Relaxed structures: Ag4Au2TaNbS8

Biaxial strain was applied to Ag4Au2TaNbS8 in the (001) plane. Positive strain is tensile. Indices refer to the conventional cell of the ordered crystal (P-4m2). The atoms and the rest of the lattice relaxed, so that the only stress is the imposed one.

Ag4Au2TaNbS8 (P-4m2), relaxed in HSE06:
{"group": "P-4m2", "cell": {"a": 8.719, "c": 5.911}, "sites": [["Ag", "4i", 0.2489, 0.2489, 0.5], ["Au", "1a", 0, 0, 0], ["Au", "1b", 0.5, 0.5, 0], ["Nb", "1d", 0, 0, 0.5], ["S", "4j", 0, 0.2188, 0.2744], ["S", "4k", 0.2809, 0.5, 0.7239], ["Ta", "1c", 0.5, 0.5, 0.5]]}

Ag4Au2TaNbS8 (P-4m2), relaxed in r2SCAN+SOC:
{"group": "P-4m2", "cell": {"a": 8.608, "c": 5.855}, "sites": [["Ag", "4i", 0.2487, 0.2487, 0.5], ["Au", "1a", 0, 0, 0], ["Au", "1b", 0.5, 0.5, 0], ["Nb", "1d", 0, 0, 0.5], ["S", "4j", 0, 0.2235, 0.2698], ["S", "4k", 0.277, 0.5, 0.7275], ["Ta", "1c", 0.5, 0.5, 0.5]]}

Ag4Au2TaNbS8 (P-4m2), -1% biaxial strain in the (001) plane, relaxed in HSE06:
{"group": "P-4m2", "cell": {"a": 8.627, "c": 5.93}, "sites": [["Ag", "4i", 0.2489, 0.2489, 0.5], ["Au", "1a", 0, 0, 0], ["Au", "1b", 0.5, 0.5, 0], ["Nb", "1d", 0, 0, 0.5], ["S", "4j", 0, 0.2207, 0.2736], ["S", "4k", 0.2792, 0.5, 0.7248], ["Ta", "1c", 0.5, 0.5, 0.5]]}

Ag4Au2TaNbS8 (P-4m2), -1% biaxial strain in the (001) plane, relaxed in PBEsol:
{"group": "P-4m2", "cell": {"a": 8.348, "c": 5.841}, "sites": [["Ag", "4i", 0.2491, 0.2491, 0.5], ["Au", "1a", 0, 0, 0], ["Au", "1b", 0.5, 0.5, 0], ["Nb", "1d", 0, 0, 0.5], ["S", "4j", 0, 0.2293, 0.2676], ["S", "4k", 0.271, 0.5, 0.7307], ["Ta", "1c", 0.5, 0.5, 0.5]]}

Ag4Au2TaNbS8 (P-4m2), -1% biaxial strain in the (001) plane, relaxed in r2SCAN:
{"group": "P-4m2", "cell": {"a": 8.527, "c": 5.9}, "sites": [["Ag", "4i", 0.2489, 0.2489, 0.5], ["Au", "1a", 0, 0, 0], ["Au", "1b", 0.5, 0.5, 0], ["Nb", "1d", 0, 0, 0.5], ["S", "4j", 0, 0.2252, 0.2703], ["S", "4k", 0.2754, 0.5, 0.7273], ["Ta", "1c", 0.5, 0.5, 0.5]]}

Ag4Au2TaNbS8 (P-4m2), -1% biaxial strain in the (001) plane, relaxed in r2SCAN+SOC:
{"group": "P-4m2", "cell": {"a": 8.522, "c": 5.876}, "sites": [["Ag", "4i", 0.2488, 0.2488, 0.5], ["Au", "1a", 0, 0, 0], ["Au", "1b", 0.5, 0.5, 0], ["Nb", "1d", 0, 0, 0.5], ["S", "4j", 0, 0.2252, 0.269], ["S", "4k", 0.2754, 0.5, 0.7285], ["Ta", "1c", 0.5, 0.5, 0.5]]}

Ag4Au2TaNbS8 (P-4m2), -2% biaxial strain in the (001) plane, relaxed in HSE06:
{"group": "P-4m2", "cell": {"a": 8.54, "c": 5.95}, "sites": [["Ag", "4i", 0.249, 0.249, 0.5], ["Au", "1a", 0, 0, 0], ["Au", "1b", 0.5, 0.5, 0], ["Nb", "1d", 0, 0, 0.5], ["S", "4j", 0, 0.2224, 0.2728], ["S", "4k", 0.2775, 0.5, 0.7257], ["Ta", "1c", 0.5, 0.5, 0.5]]}

Ag4Au2TaNbS8 (P-4m2), -2% biaxial strain in the (001) plane, relaxed in PBEsol:
{"group": "P-4m2", "cell": {"a": 8.263, "c": 5.863}, "sites": [["Ag", "4i", 0.2492, 0.2492, 0.5], ["Au", "1a", 0, 0, 0], ["Au", "1b", 0.5, 0.5, 0], ["Nb", "1d", 0, 0, 0.5], ["S", "4j", 0, 0.231, 0.2666], ["S", "4k", 0.2693, 0.5, 0.7318], ["Ta", "1c", 0.5, 0.5, 0.5]]}

Ag4Au2TaNbS8 (P-4m2), -2% biaxial strain in the (001) plane, relaxed in r2SCAN:
{"group": "P-4m2", "cell": {"a": 8.44, "c": 5.922}, "sites": [["Ag", "4i", 0.2489, 0.2489, 0.5], ["Au", "1a", 0, 0, 0], ["Au", "1b", 0.5, 0.5, 0], ["Nb", "1d", 0, 0, 0.5], ["S", "4j", 0, 0.2268, 0.2694], ["S", "4k", 0.2738, 0.5, 0.7283], ["Ta", "1c", 0.5, 0.5, 0.5]]}

Ag4Au2TaNbS8 (P-4m2), -2% biaxial strain in the (001) plane, relaxed in r2SCAN+SOC:
{"group": "P-4m2", "cell": {"a": 8.436, "c": 5.897}, "sites": [["Ag", "4i", 0.2489, 0.2489, 0.5], ["Au", "1a", 0, 0, 0], ["Au", "1b", 0.5, 0.5, 0], ["Nb", "1d", 0, 0, 0.5], ["S", "4j", 0, 0.2269, 0.2681], ["S", "4k", 0.2737, 0.5, 0.7295], ["Ta", "1c", 0.5, 0.5, 0.5]]}

Ag4Au2TaNbS8 (P-4m2), -3% biaxial strain in the (001) plane, relaxed in HSE06:
{"group": "P-4m2", "cell": {"a": 8.453, "c": 5.971}, "sites": [["Ag", "4i", 0.249, 0.249, 0.5], ["Au", "1a", 0, 0, 0], ["Au", "1b", 0.5, 0.5, 0], ["Nb", "1d", 0, 0, 0.5], ["S", "4j", 0, 0.2241, 0.272], ["S", "4k", 0.2758, 0.5, 0.7266], ["Ta", "1c", 0.5, 0.5, 0.5]]}

Ag4Au2TaNbS8 (P-4m2), -3% biaxial strain in the (001) plane, relaxed in PBEsol:
{"group": "P-4m2", "cell": {"a": 8.179, "c": 5.886}, "sites": [["Ag", "4i", 0.2492, 0.2492, 0.5], ["Au", "1a", 0, 0, 0], ["Au", "1b", 0.5, 0.5, 0], ["Nb", "1d", 0, 0, 0.5], ["S", "4j", 0, 0.2327, 0.2656], ["S", "4k", 0.2677, 0.5, 0.7329], ["Ta", "1c", 0.5, 0.5, 0.5]]}

Ag4Au2TaNbS8 (P-4m2), -3% biaxial strain in the (001) plane, relaxed in r2SCAN:
{"group": "P-4m2", "cell": {"a": 8.354, "c": 5.945}, "sites": [["Ag", "4i", 0.249, 0.249, 0.5], ["Au", "1a", 0, 0, 0], ["Au", "1b", 0.5, 0.5, 0], ["Nb", "1d", 0, 0, 0.5], ["S", "4j", 0, 0.2285, 0.2685], ["S", "4k", 0.2721, 0.5, 0.7293], ["Ta", "1c", 0.5, 0.5, 0.5]]}

Ag4Au2TaNbS8 (P-4m2), -3% biaxial strain in the (001) plane, relaxed in r2SCAN+SOC:
{"group": "P-4m2", "cell": {"a": 8.35, "c": 5.921}, "sites": [["Ag", "4i", 0.249, 0.249, 0.5], ["Au", "1a", 0, 0, 0], ["Au", "1b", 0.5, 0.5, 0], ["Nb", "1d", 0, 0, 0.5], ["S", "4j", 0, 0.2286, 0.2671], ["S", "4k", 0.2721, 0.5, 0.7305], ["Ta", "1c", 0.5, 0.5, 0.5]]}

Ag4Au2TaNbS8 (P-4m2), -3% biaxial strain in the (001) plane, other dimensions held, relaxed in HSE06:
{"group": "P-4m2", "cell": {"a": 8.453, "c": 5.911}, "sites": [["Ag", "4i", 0.249, 0.249, 0.5], ["Au", "1a", 0, 0, 0], ["Au", "1b", 0.5, 0.5, 0], ["Nb", "1d", 0, 0, 0.5], ["S", "4j", 0, 0.2248, 0.2709], ["S", "4k", 0.2751, 0.5, 0.7277], ["Ta", "1c", 0.5, 0.5, 0.5]]}

Ag4Au2TaNbS8 (P-4m2), -3% biaxial strain in the (001) plane, other dimensions held, relaxed in PBEsol:
{"group": "P-4m2", "cell": {"a": 8.179, "c": 5.82}, "sites": [["Ag", "4i", 0.2492, 0.2492, 0.5], ["Au", "1a", 0, 0, 0], ["Au", "1b", 0.5, 0.5, 0], ["Nb", "1d", 0, 0, 0.5], ["S", "4j", 0, 0.2336, 0.2644], ["S", "4k", 0.2667, 0.5, 0.734], ["Ta", "1c", 0.5, 0.5, 0.5]]}

Ag4Au2TaNbS8 (P-4m2), -3% biaxial strain in the (001) plane, other dimensions held, relaxed in r2SCAN:
{"group": "P-4m2", "cell": {"a": 8.354, "c": 5.88}, "sites": [["Ag", "4i", 0.249, 0.249, 0.5], ["Au", "1a", 0, 0, 0], ["Au", "1b", 0.5, 0.5, 0], ["Nb", "1d", 0, 0, 0.5], ["S", "4j", 0, 0.2294, 0.2673], ["S", "4k", 0.2712, 0.5, 0.7305], ["Ta", "1c", 0.5, 0.5, 0.5]]}

Ag4Au2TaNbS8 (P-4m2), -3% biaxial strain in the (001) plane, other dimensions held, relaxed in r2SCAN+SOC:
{"group": "P-4m2", "cell": {"a": 8.35, "c": 5.855}, "sites": [["Ag", "4i", 0.249, 0.249, 0.5], ["Au", "1a", 0, 0, 0], ["Au", "1b", 0.5, 0.5, 0], ["Nb", "1d", 0, 0, 0.5], ["S", "4j", 0, 0.2295, 0.2659], ["S", "4k", 0.2711, 0.5, 0.7316], ["Ta", "1c", 0.5, 0.5, 0.5]]}
